Relaxed crystal structures

RhZn (Pm-3m), relaxed in MS2:
{"group": "Pm-3m", "cell": {"a": 2.969}, "sites": [["Rh", "1a", 0, 0, 0], ["Zn", "1b", 0.5, 0.5, 0.5]]}
